Relaxed point defects in LaCo4B4 (P42/n)

Each is one defect in a periodic cell, named by the atoms that it adds and removes. Nearby atoms may have rearranged, and its site needn't be the most stable one. Unless it was free, the lattice is the bulk crystal's, which may come from another functional.

One interstitial H atom (B16Co16HLa4, net moment 13 μB), relaxed in r2SCAN with the lattice free:
37
Lattice="-0.0049 -0.0066 -7.5073 -7.1758 0.0114 18.7636 -0.007 7.1533 -18.762" pbc="T T T"
La -1.819 5.364 -14.081
B -4.2 6.828 -13.727
B -0.633 3.226 -12.615
Co -4.419 6.131 -11.837
Co -0.83 2.566 -10.734
La -1.835 5.351 -10.328
B -4.226 6.845 -9.971
B -0.632 3.238 -8.857
B -3.916 4.174 -8.099
Co -4.396 6.1 -8.125
B -0.463 0.584 -7.004
Co -0.848 2.57 -6.984
Co -4.638 4.406 -6.224
Co -6.22 6.369 -6.232
Co -1.03 0.799 -5.108
Co -2.593 2.757 -5.103
B -3.946 4.179 -4.347
B -6.888 6.553 -4.334
B -0.368 0.602 -3.229
B -3.287 2.963 -3.233
Co -4.636 4.364 -2.468
Co -6.179 6.351 -2.466
Co -1.048 0.811 -1.362
Co -2.596 2.761 -1.356
Co -6.411 4.602 -0.597
B -6.965 6.53 -0.626
Co -2.783 1.008 0.526
B -3.251 2.976 0.532
B -6.594 3.909 1.286
B -3.002 0.335 2.4
La -5.415 1.791 2.793
Co -6.385 4.602 3.162
Co -2.755 1.019 4.266
B -6.584 3.89 5.038
B -3.007 0.354 6.151
La -5.401 1.812 6.641
H -5.285 0.462 12.286
